Relaxed structures from a DFT study of these cases:
- tetrakis(dimethylamido)hafnium adsorbed on a full inhibitor layer of 1,2,4-triazole (bound by triazole → C2H2N3* + ½ H2; 5.4 per nm²) on bare Cu(111)
- the reaction Hf(NMe2)4 → C8H23HfN4* + H* (by C-H scission; Hf(NMe2)4 = tetrakis(dimethylamido)hafnium) at a full inhibitor layer of 1,2,4-triazole (bound by triazole → C2H2N3* + ½ H2; 5.4 per nm²) on bare Cu(111)
- tetrakis(dimethylamido)hafnium adsorbed on a full inhibitor layer of 1,2,4-triazole (bound by triazole → C2H2N3* + ½ H2; 5.4 per nm²), less one molecule per cell, on bare Cu(111)
- the reaction Hf(NMe2)4 → C8H23HfN4* + H* (by C-H scission; Hf(NMe2)4 = tetrakis(dimethylamido)hafnium) at a full inhibitor layer of 1,2,4-triazole (bound by triazole → C2H2N3* + ½ H2; 5.4 per nm²), less one molecule per cell, on bare Cu(111)

They can include metastable forms and reference structures, such as a clean host or a free molecule. Learned potentials proposed many of the starting structures, and made any amorphous part.

A slab (C24Cu108H40HfN28), relaxed in r2SCAN+rVV10 with the first 54 atoms held:
201
Lattice="13.0813 0 0 -6.5407 11.3288 0 0 0 30" pbc="T T F"
Cu 2.907 0 6
Cu 7.267 0 6
Cu 11.628 0 6
Cu 0.727 1.259 6
Cu 5.087 1.259 6
Cu 9.448 1.259 6
Cu -1.454 2.518 6
Cu 2.907 2.518 6
Cu 7.267 2.518 6
Cu 0.727 3.776 6
Cu 5.087 3.776 6
Cu 9.448 3.776 6
Cu -1.454 5.035 6
Cu 2.907 5.035 6
Cu 7.267 5.035 6
Cu -3.634 6.294 6
Cu 0.727 6.294 6
Cu 5.087 6.294 6
Cu -1.454 7.553 6
Cu 2.907 7.553 6
Cu 7.267 7.553 6
Cu -3.634 8.811 6
Cu 0.727 8.811 6
Cu 5.087 8.811 6
Cu -5.814 10.07 6
Cu -1.453 10.07 6
Cu 2.907 10.07 6
Cu 1.454 0 8.056
Cu 5.814 0 8.056
Cu 10.174 0 8.056
Cu -0.727 1.259 8.056
Cu 3.634 1.259 8.056
Cu 7.994 1.259 8.056
Cu 1.454 2.518 8.056
Cu 5.814 2.518 8.056
Cu 10.174 2.518 8.056
Cu -0.727 3.776 8.056
Cu 3.634 3.776 8.056
Cu 7.994 3.776 8.056
Cu -2.907 5.035 8.056
Cu 1.454 5.035 8.056
Cu 5.814 5.035 8.056
Cu -0.727 6.294 8.056
Cu 3.634 6.294 8.056
Cu 7.994 6.294 8.056
Cu -2.907 7.553 8.056
Cu 1.454 7.553 8.056
Cu 5.814 7.553 8.056
Cu -5.087 8.811 8.056
Cu -0.727 8.811 8.056
Cu 3.634 8.811 8.056
Cu -2.907 10.07 8.056
Cu 1.454 10.07 8.056
Cu 5.814 10.07 8.056
Cu 0.007 0.013 10.065
Cu 2.159 1.264 10.134
Cu 6.528 1.252 10.059
Cu 10.894 1.272 10.101
Cu 4.332 2.533 10.098
Cu 8.719 2.499 10.142
Cu 2.156 3.746 10.133
Cu 6.53 3.728 10.132
Cu -0.014 5 10.112
Cu 4.386 5.029 10.133
Cu 8.733 5.011 10.097
Cu -2.2 6.26 10.123
Cu 2.183 6.282 10.078
Cu 6.519 6.269 10.083
Cu -0.01 7.549 10.082
Cu 8.731 7.525 10.111
Cu -2.203 8.815 10.118
Cu 2.158 8.777 10.109
Cu 6.511 8.79 10.063
Cu -4.369 10.039 10.057
Cu 4.36 10.048 10.083
Cu -2.182 11.288 10.081
Cu 2.163 11.324 10.076
Cu -0.001 2.515 10.182
Cu 10.898 3.767 10.179
Cu 4.347 7.529 10.169
Cu -0.026 10.045 10.159
Cu 5.032 1.218 12.011
Cu 7.262 5.01 12.049
Cu 0.726 6.31 12.036
Cu 7.228 7.536 12.035
Cu 2.896 10.048 12.034
Cu 7.258 10.038 12.021
Cu -3.649 11.288 12.045
Cu 5.116 11.304 12.044
Cu 9.546 1.168 12.145
Cu 2.926 5.03 12.054
Cu -1.47 7.573 12.052
Cu -3.712 8.786 12.148
Cu 0.665 11.326 12.085
Cu 0.755 1.162 12.229
Cu -1.463 2.541 12.203
Cu 2.889 2.452 12.214
Cu 7.212 2.465 12.176
Cu 9.412 3.702 12.185
Cu 5.119 3.784 12.202
Cu -1.467 5.1 12.206
Cu 9.404 6.322 12.201
Cu 2.912 7.498 12.188
Cu 0.667 8.847 12.206
Cu 5.072 8.889 12.163
Cu 0.793 3.787 12.251
Cu 5.124 6.258 12.278
Cu -1.485 10.083 12.322
N 7.515 1.264 13.821
N 8.845 0.93 13.989
N -0.728 5.184 14.05
N 9.057 5.661 14.039
N 5.265 8.393 14.033
N -3.458 9.276 14.011
N 0.001 1.166 14.071
N -1.089 2.002 14.064
N 3.527 2.631 14.084
N 4.667 3.401 14.086
N 9.108 4.284 14.05
N 0.439 4.455 14.136
N 5.406 7.03 14.134
N 2.262 7.661 14.055
N 1.166 8.496 14.097
N -2.229 9.844 14.252
C 6.901 0.858 14.944
H 5.847 1.01 15.097
C -4.174 9.44 15.123
C 8.917 0.346 15.183
C 8.643 3.922 15.247
C 8.562 6.011 15.225
H -5.199 9.108 15.207
C 11.639 2.144 15.338
C 3.397 2.181 15.331
C 5.129 3.36 15.335
C -0.954 5.669 15.265
C 2.402 7.174 15.276
C 0.73 8.466 15.346
C 5.373 8.873 15.269
C 0.204 0.852 15.354
C 0.822 4.542 15.404
C 5.605 6.8 15.436
H -1.789 6.31 15.492
H 8.401 7.037 15.506
H 5.307 9.928 15.492
C -2.304 10.287 15.512
H 2.587 1.542 15.639
H 10.824 2.778 15.644
H 8.557 2.893 15.557
H 6.048 3.839 15.636
H 3.162 6.462 15.551
H 3.302 11.301 15.594
H 0.988 0.183 15.679
H -0.13 9.008 15.696
N 7.731 0.293 15.818
H 1.718 4.08 15.785
H 5.766 5.816 15.84
N 8.296 4.962 16.014
H -1.483 10.758 16.03
N 4.367 2.614 16.147
N 1.472 7.655 16.119
N -3.492 10.059 16.09
N -0.67 1.44 16.178
N -0.015 5.292 16.151
N 5.591 7.913 16.179
H -3.138 7.032 17.175
H 4.164 4.773 17.475
H 3.322 8.561 17.488
H -2.294 5.517 17.57
H 2.458 3.112 17.788
C -2.476 6.54 17.901
H 3.868 6.46 17.977
N 2.197 5.184 18.114
N -1.248 7.277 18.074
H -2.335 9.093 18.095
H 0.806 3.615 18.236
C 3.619 5.417 18.18
Hf 0.754 6.752 18.186
H 2.738 10.089 18.168
C 1.869 3.808 18.398
C 2.969 9.037 18.4
C -1.557 8.575 18.669
H -0.678 9.222 18.694
H -3.061 6.484 18.832
N 1.816 8.361 18.958
H 3.806 9.041 19.112
H 4.024 5.169 19.176
H 2.097 3.558 19.447
H -1.936 8.473 19.7
H 1.27 10.075 20.067
H -1.643 6.001 20.223
N 0.449 6.046 20.179
C 1.451 8.999 20.209
H 2.506 6.042 20.59
H 0.557 8.549 20.638
C -0.792 5.787 20.862
H 2.261 8.905 20.948
C 1.558 5.793 21.063
H -0.859 4.736 21.187
H 1.592 4.738 21.383
H -0.877 6.394 21.778
H 1.467 6.389 21.985

A slab (C24Cu108H40HfN28), relaxed in r2SCAN+rVV10 with the first 54 atoms held:
201
Lattice="13.0813 0 0 -6.5407 11.3288 0 0 0 30" pbc="T T F"
Cu 2.907 0 6
Cu 7.267 0 6
Cu 11.628 0 6
Cu 0.727 1.259 6
Cu 5.087 1.259 6
Cu 9.448 1.259 6
Cu -1.454 2.518 6
Cu 2.907 2.518 6
Cu 7.267 2.518 6
Cu 0.727 3.776 6
Cu 5.087 3.776 6
Cu 9.448 3.776 6
Cu -1.454 5.035 6
Cu 2.907 5.035 6
Cu 7.267 5.035 6
Cu -3.634 6.294 6
Cu 0.727 6.294 6
Cu 5.087 6.294 6
Cu -1.454 7.553 6
Cu 2.907 7.553 6
Cu 7.267 7.553 6
Cu -3.634 8.811 6
Cu 0.727 8.811 6
Cu 5.087 8.811 6
Cu -5.814 10.07 6
Cu -1.453 10.07 6
Cu 2.907 10.07 6
Cu 1.454 0 8.056
Cu 5.814 0 8.056
Cu 10.174 0 8.056
Cu -0.727 1.259 8.056
Cu 3.634 1.259 8.056
Cu 7.994 1.259 8.056
Cu 1.454 2.518 8.056
Cu 5.814 2.518 8.056
Cu 10.174 2.518 8.056
Cu -0.727 3.776 8.056
Cu 3.634 3.776 8.056
Cu 7.994 3.776 8.056
Cu -2.907 5.035 8.056
Cu 1.454 5.035 8.056
Cu 5.814 5.035 8.056
Cu -0.727 6.294 8.056
Cu 3.634 6.294 8.056
Cu 7.994 6.294 8.056
Cu -2.907 7.553 8.056
Cu 1.454 7.553 8.056
Cu 5.814 7.553 8.056
Cu -5.087 8.811 8.056
Cu -0.727 8.811 8.056
Cu 3.634 8.811 8.056
Cu -2.907 10.07 8.056
Cu 1.454 10.07 8.056
Cu 5.814 10.07 8.056
Cu -0.002 0.004 10.068
Cu 6.542 1.221 10.076
Cu 2.16 1.267 10.135
Cu 10.898 1.258 10.08
Cu 4.329 2.524 10.098
Cu 8.724 2.515 10.078
Cu 2.153 3.743 10.124
Cu 6.514 3.757 10.074
Cu -0.02 5.002 10.099
Cu 4.376 5.027 10.123
Cu 8.736 5.021 10.097
Cu -2.199 6.257 10.121
Cu 2.185 6.291 10.076
Cu 6.518 6.281 10.077
Cu -4.346 7.531 10.118
Cu -0.004 7.557 10.076
Cu -2.195 8.818 10.11
Cu 6.509 8.798 10.064
Cu -4.362 10.038 10.071
Cu 4.336 10.04 10.128
Cu -2.176 11.3 10.078
Cu 2.163 11.285 10.099
Cu -0.015 2.506 10.179
Cu 10.898 3.756 10.179
Cu 4.346 7.534 10.173
Cu 2.175 8.796 10.18
Cu -0.009 10.051 10.19
Cu 5.071 1.237 12.034
Cu 9.431 1.24 12.043
Cu 7.246 2.502 12.038
Cu 2.917 5.01 12.047
Cu 7.258 5.017 12.031
Cu 0.719 6.279 12.018
Cu -1.48 7.548 12.041
Cu 7.24 7.537 12.036
Cu 7.271 10.048 12.031
Cu -3.631 11.304 12.043
Cu 5.091 11.324 12.05
Cu 7.222 0.056 12.203
Cu 0.767 1.17 12.204
Cu 2.898 2.465 12.244
Cu 11.562 2.488 12.227
Cu 9.384 3.694 12.185
Cu 0.766 3.766 12.205
Cu 5.143 3.758 12.166
Cu -1.498 5.069 12.194
Cu 5.114 6.226 12.24
Cu 9.395 6.315 12.223
Cu 2.929 7.477 12.215
Cu -3.704 8.78 12.176
Cu 0.656 8.788 12.217
Cu 5.116 8.864 12.183
Cu -1.469 10.091 12.238
Cu 2.942 10.066 12.221
N 7.936 0.093 14.042
N 0.057 1.148 14.039
N 4.766 3.345 14.039
N 9.098 4.275 14.042
N 5.408 8.287 14.037
N 11.953 1.842 14.079
N 3.55 2.709 14.134
N 0.371 4.345 14.08
N -0.843 4.996 14.069
N 9.082 5.649 14.086
N 5.417 6.914 14.096
N 2.248 7.543 14.091
N 1.046 8.217 14.087
N -3.301 9.159 14.062
N -2.134 9.889 14.112
N 2.558 10.69 14.087
C 5.364 3.168 15.215
C -3.952 9.444 15.189
C 7.675 0.436 15.306
C 0.315 0.795 15.3
C 8.78 3.87 15.271
C 0.819 4.419 15.321
C -1.045 5.423 15.305
C 8.753 5.96 15.341
C 2.434 7.13 15.333
C 0.592 8.174 15.327
C 5.731 8.706 15.26
C -2.182 10.552 15.268
C 11.594 1.856 15.362
C 3.513 2.208 15.369
H 6.35 3.554 15.429
C 5.746 6.617 15.355
H -4.917 9.02 15.425
C 2.899 10.645 15.374
H 8.692 2.825 15.533
H 5.823 9.754 15.508
H 1.186 0.22 15.579
H 6.824 1.041 15.582
H 1.767 4.026 15.649
H -1.907 5.995 15.608
H 3.281 6.542 15.644
H -0.348 8.598 15.641
H -1.397 11.211 15.596
H 10.702 2.344 15.714
H 5.836 5.606 15.712
H 8.664 6.975 15.687
H 3.769 10.121 15.729
H 2.674 1.651 15.75
N -3.292 10.301 15.976
N 4.619 2.471 16.08
N 8.563 4.884 16.118
N -0.031 5.089 16.126
N 1.425 7.497 16.148
N 5.943 7.701 16.118
N -0.619 1.218 16.159
N 2.042 11.298 16.171
H -3 7.994 17.432
H 4.458 4.871 17.552
H -1.533 9.767 17.734
H 3.858 6.529 17.818
H -0.758 3.326 17.918
H -2.552 6.341 17.925
H 0.21 9.493 17.911
H 3.143 3.037 17.978
N 2.401 5.012 17.967
N -0.973 7.741 17.959
H 1.371 3.174 18.083
C 3.752 5.488 18.128
Hf 0.609 6.303 18.059
C -2.372 7.402 18.115
H 2.291 9.026 18.205
C -0.776 9.152 18.235
C 2.315 3.629 18.389
H 10.863 3.786 18.808
C -1.12 3.719 18.865
H -2.744 7.625 19.128
N -0.541 5.009 19.165
H 4.093 5.424 19.176
C 2.456 8.635 19.209
H 3.539 8.493 19.349
H -0.862 9.373 19.311
N 1.74 7.401 19.424
H 2.381 3.533 19.487
H -0.885 2.983 19.648
H 2.142 9.409 19.926
H -2.151 5.528 20.427
C -1.052 5.519 20.424
H -0.711 6.542 20.605
C 2.075 6.817 20.702
H 1.634 5.825 20.81
H 3.165 6.721 20.82
H -0.728 4.896 21.271
H 1.719 7.444 21.534

A slab (C16Cu108H16N24), relaxed in r2SCAN+rVV10 with the first 54 atoms held:
164
Lattice="13.0813 0 0 -6.5407 11.3288 0 0 0 25" pbc="T T F"
Cu 2.907 0 6
Cu 7.267 0 6
Cu 11.628 0 6
Cu 0.727 1.259 6
Cu 5.087 1.259 6
Cu 9.448 1.259 6
Cu -1.454 2.518 6
Cu 2.907 2.518 6
Cu 7.267 2.518 6
Cu 0.727 3.776 6
Cu 5.087 3.776 6
Cu 9.448 3.776 6
Cu -1.454 5.035 6
Cu 2.907 5.035 6
Cu 7.267 5.035 6
Cu -3.634 6.294 6
Cu 0.727 6.294 6
Cu 5.087 6.294 6
Cu -1.454 7.553 6
Cu 2.907 7.553 6
Cu 7.267 7.553 6
Cu -3.634 8.811 6
Cu 0.727 8.811 6
Cu 5.087 8.811 6
Cu -5.814 10.07 6
Cu -1.453 10.07 6
Cu 2.907 10.07 6
Cu 1.454 0 8.056
Cu 5.814 0 8.056
Cu 10.174 0 8.056
Cu -0.727 1.259 8.056
Cu 3.634 1.259 8.056
Cu 7.994 1.259 8.056
Cu 1.454 2.518 8.056
Cu 5.814 2.518 8.056
Cu 10.174 2.518 8.056
Cu -0.727 3.776 8.056
Cu 3.634 3.776 8.056
Cu 7.994 3.776 8.056
Cu -2.907 5.035 8.056
Cu 1.454 5.035 8.056
Cu 5.814 5.035 8.056
Cu -0.727 6.294 8.056
Cu 3.634 6.294 8.056
Cu 7.994 6.294 8.056
Cu -2.907 7.553 8.056
Cu 1.454 7.553 8.056
Cu 5.814 7.553 8.056
Cu -5.087 8.811 8.056
Cu -0.727 8.811 8.056
Cu 3.634 8.811 8.056
Cu -2.907 10.07 8.056
Cu 1.454 10.07 8.056
Cu 5.814 10.07 8.056
Cu 13.074 0.001 10.064
Cu 6.539 1.224 10.071
Cu 2.162 1.263 10.129
Cu 10.898 1.261 10.089
Cu 4.333 2.523 10.098
Cu 8.726 2.51 10.079
Cu 2.161 3.741 10.115
Cu 6.514 3.759 10.08
Cu -0.014 5.016 10.112
Cu 4.373 5.026 10.129
Cu 8.735 5.021 10.095
Cu -2.202 6.261 10.122
Cu 2.173 6.285 10.093
Cu 6.521 6.279 10.08
Cu -4.348 7.536 10.126
Cu -0.004 7.54 10.087
Cu -2.195 8.817 10.118
Cu 6.51 8.796 10.063
Cu -4.364 10.04 10.072
Cu 4.337 10.041 10.132
Cu -2.178 11.302 10.08
Cu 2.166 11.284 10.097
Cu -0.015 2.51 10.165
Cu 10.901 3.761 10.174
Cu 4.345 7.531 10.164
Cu 2.176 8.794 10.168
Cu -0.013 10.048 10.172
Cu 5.074 1.239 12.038
Cu 7.247 2.498 12.04
Cu 7.263 5.013 12.04
Cu 7.236 7.538 12.047
Cu 7.263 10.048 12.028
Cu -3.635 11.298 12.049
Cu 9.43 1.231 12.056
Cu 2.926 4.995 12.059
Cu 0.715 6.276 12.096
Cu -1.498 7.555 12.055
Cu 5.09 11.327 12.064
Cu 7.22 0.047 12.171
Cu 0.764 1.173 12.176
Cu 2.901 2.451 12.232
Cu 11.564 2.504 12.234
Cu 9.386 3.691 12.173
Cu 0.775 3.756 12.174
Cu 5.146 3.751 12.185
Cu -1.506 5.075 12.191
Cu 5.118 6.215 12.231
Cu 9.391 6.321 12.22
Cu 2.942 7.469 12.198
Cu -3.715 8.788 12.194
Cu 0.643 8.793 12.181
Cu 5.116 8.861 12.176
Cu 2.942 10.046 12.222
Cu -1.471 10.1 12.239
N 7.932 0.099 13.988
N 0.049 1.121 13.991
N 4.766 3.289 14.049
N 9.096 4.271 14.017
N 0.462 4.443 13.986
N -0.775 5.055 14.012
N 2.199 7.489 14.017
N 0.965 8.104 13.986
N 5.425 8.274 14.015
N 11.971 1.861 14.072
N 3.57 2.606 14.104
N 9.075 5.646 14.064
N 5.434 6.899 14.072
N -3.331 9.253 14.061
N -2.146 9.956 14.104
N 2.543 10.677 14.07
C 7.692 0.532 15.229
C 0.292 0.691 15.232
C 8.773 3.861 15.245
C 5.745 8.691 15.241
C 3.501 2.117 15.345
C 5.316 3.152 15.257
C 0.83 4.327 15.267
C -1.044 5.258 15.305
C 8.737 5.951 15.32
C 5.761 6.602 15.333
C 2.464 7.291 15.311
C 0.594 8.227 15.265
C -3.886 9.408 15.264
C -2.088 10.474 15.335
C 11.616 1.817 15.358
C 2.898 10.717 15.356
H 1.145 0.075 15.477
H 6.845 1.156 15.473
H 8.702 2.817 15.51
H 6.276 3.575 15.511
H -4.84 8.976 15.528
H 5.824 9.737 15.498
H 1.768 3.888 15.562
H -1.947 5.736 15.645
H -0.344 8.672 15.556
H 2.668 1.535 15.702
H 10.75 2.325 15.746
H 5.839 5.592 15.696
H 3.365 6.811 15.656
H 8.648 6.962 15.674
H 3.758 10.201 15.745
H -1.264 11.075 15.68
N 8.603 0.115 16.108
N -0.624 1.098 16.111
N 4.561 2.438 16.096
N -0.078 4.815 16.112
N 8.543 4.873 16.087
N 1.498 7.74 16.115
N 5.96 7.684 16.093
N -3.145 10.153 16.089

A slab (C24Cu108H40HfN28, net moment 1 μB), relaxed in r2SCAN+rVV10 with the first 54 atoms held:
201
Lattice="13.0813 0 0 -6.5407 11.3288 0 0 0 30" pbc="T T F"
Cu 2.907 0 6
Cu 7.267 0 6
Cu 11.628 0 6
Cu 0.727 1.259 6
Cu 5.087 1.259 6
Cu 9.448 1.259 6
Cu -1.454 2.518 6
Cu 2.907 2.518 6
Cu 7.267 2.518 6
Cu 0.727 3.776 6
Cu 5.087 3.776 6
Cu 9.448 3.776 6
Cu -1.454 5.035 6
Cu 2.907 5.035 6
Cu 7.267 5.035 6
Cu -3.634 6.294 6
Cu 0.727 6.294 6
Cu 5.087 6.294 6
Cu -1.454 7.553 6
Cu 2.907 7.553 6
Cu 7.267 7.553 6
Cu -3.634 8.811 6
Cu 0.727 8.811 6
Cu 5.087 8.811 6
Cu -5.814 10.07 6
Cu -1.453 10.07 6
Cu 2.907 10.07 6
Cu 1.454 0 8.056
Cu 5.814 0 8.056
Cu 10.174 0 8.056
Cu -0.727 1.259 8.056
Cu 3.634 1.259 8.056
Cu 7.994 1.259 8.056
Cu 1.454 2.518 8.056
Cu 5.814 2.518 8.056
Cu 10.174 2.518 8.056
Cu -0.727 3.776 8.056
Cu 3.634 3.776 8.056
Cu 7.994 3.776 8.056
Cu -2.907 5.035 8.056
Cu 1.454 5.035 8.056
Cu 5.814 5.035 8.056
Cu -0.727 6.294 8.056
Cu 3.634 6.294 8.056
Cu 7.994 6.294 8.056
Cu -2.907 7.553 8.056
Cu 1.454 7.553 8.056
Cu 5.814 7.553 8.056
Cu -5.087 8.811 8.056
Cu -0.727 8.811 8.056
Cu 3.634 8.811 8.056
Cu -2.907 10.07 8.056
Cu 1.454 10.07 8.056
Cu 5.814 10.07 8.056
Cu 0.007 0.014 10.068
Cu 2.157 1.264 10.137
Cu 6.528 1.252 10.057
Cu 10.89 1.271 10.102
Cu 4.332 2.533 10.097
Cu 8.719 2.501 10.144
Cu 2.157 3.745 10.131
Cu 6.531 3.729 10.127
Cu -0.017 4.997 10.111
Cu 4.388 5.032 10.13
Cu 8.735 5.013 10.098
Cu -2.197 6.257 10.128
Cu 2.185 6.282 10.071
Cu 6.519 6.271 10.084
Cu -0.011 7.55 10.08
Cu 8.733 7.526 10.112
Cu -2.203 8.814 10.119
Cu 2.157 8.777 10.108
Cu 6.512 8.791 10.063
Cu -4.37 10.039 10.057
Cu 4.36 10.047 10.08
Cu -2.183 11.286 10.081
Cu 2.164 11.325 10.075
Cu -0.003 2.511 10.183
Cu 10.897 3.765 10.185
Cu 4.35 7.529 10.169
Cu -0.026 10.042 10.16
Cu 5.031 1.215 12.007
Cu 2.925 5.032 12.048
Cu 7.262 5.015 12.045
Cu 0.727 6.308 12.022
Cu 7.232 7.538 12.035
Cu 2.895 10.049 12.032
Cu 7.257 10.041 12.022
Cu -3.649 11.288 12.045
Cu 5.11 11.303 12.041
Cu -1.463 7.57 12.054
Cu 0.667 11.323 12.078
Cu 0.755 1.162 12.245
Cu 9.535 1.169 12.153
Cu 2.893 2.451 12.217
Cu 7.206 2.469 12.166
Cu 11.612 2.529 12.203
Cu 9.406 3.709 12.193
Cu 0.79 3.787 12.239
Cu 5.118 3.794 12.192
Cu -1.469 5.096 12.219
Cu 9.41 6.328 12.204
Cu 2.914 7.498 12.18
Cu -3.708 8.791 12.15
Cu 0.673 8.844 12.215
Cu 5.074 8.889 12.163
Cu 5.128 6.266 12.292
Cu -1.481 10.079 12.323
N 7.493 1.298 13.82
N 8.817 0.947 14.003
N 5.253 8.41 14.04
N -3.459 9.289 14.015
N 0.011 1.184 14.103
N -1.109 1.977 14.066
N 3.558 2.624 14.086
N 4.676 3.424 14.081
N 9.081 4.309 14.057
N 0.418 4.404 14.132
N -0.768 5.105 14.094
N 9.075 5.685 14.056
N 2.272 7.637 14.053
N 1.174 8.466 14.115
N 5.402 7.051 14.163
N -2.221 9.831 14.267
C 6.853 0.868 14.917
H 5.797 1.022 15.049
C -4.191 9.493 15.109
C 8.859 0.331 15.182
C 8.589 3.951 15.244
C 8.578 6.042 15.24
C 2.381 7.074 15.244
H -5.225 9.185 15.179
C 11.592 2.128 15.331
C 3.432 2.192 15.339
C 5.13 3.419 15.332
C -0.986 5.53 15.33
C 0.705 8.364 15.348
C 5.331 8.909 15.27
C 0.206 0.902 15.395
C 0.825 4.448 15.391
H 8.465 2.922 15.543
H 3.137 6.349 15.495
C 5.575 6.842 15.472
H 8.453 7.073 15.529
H 5.258 9.968 15.474
C -2.308 10.299 15.518
H 2.641 1.53 15.649
H 10.746 2.732 15.609
H 6.037 3.925 15.627
H -1.832 6.137 15.608
H 3.232 11.265 15.599
H 1.006 0.265 15.744
H 1.74 3.994 15.732
H -0.162 8.891 15.704
N 7.66 0.271 15.792
H 5.74 5.867 15.894
N 8.265 4.995 16.015
H -1.48 10.755 16.039
N 1.429 7.504 16.089
N -3.513 10.114 16.078
N -0.703 1.472 16.197
N 4.383 2.669 16.155
N -0.015 5.147 16.183
N 5.535 7.965 16.2
H 3.18 8.601 17.49
H -3.285 6.339 17.611
H 2.68 2.999 17.789
H 4.268 4.752 17.781
H -2.123 5.026 17.826
H -2.672 8.579 17.927
H 2.36 10.08 18.023
H 0.951 3.341 18.066
N 2.216 5.021 18.098
Hf 0.694 6.596 18.102
N -1.33 6.958 18.122
C -2.42 6.01 18.199
H 3.788 6.424 18.181
C 1.969 3.621 18.343
C 2.69 9.078 18.337
C 3.59 5.37 18.385
H -1.035 9.034 18.404
C -1.809 8.274 18.53
N 1.584 8.285 18.838
H 3.455 9.216 19.116
H -2.781 5.886 19.232
H 2.119 3.373 19.407
H 3.85 5.168 19.435
H -2.129 8.289 19.584
H -0.924 4.454 19.653
H 0.67 9.92 19.828
C 1.046 8.908 20.036
N 0.686 5.732 20.093
C -0.224 4.675 20.458
H 0.225 8.324 20.455
H 0.311 3.75 20.714
H 2.417 6.674 20.78
H 1.818 9.005 20.815
C 1.731 5.881 21.069
H 2.3 4.944 21.187
H -0.81 4.961 21.345
H 1.31 6.116 22.057
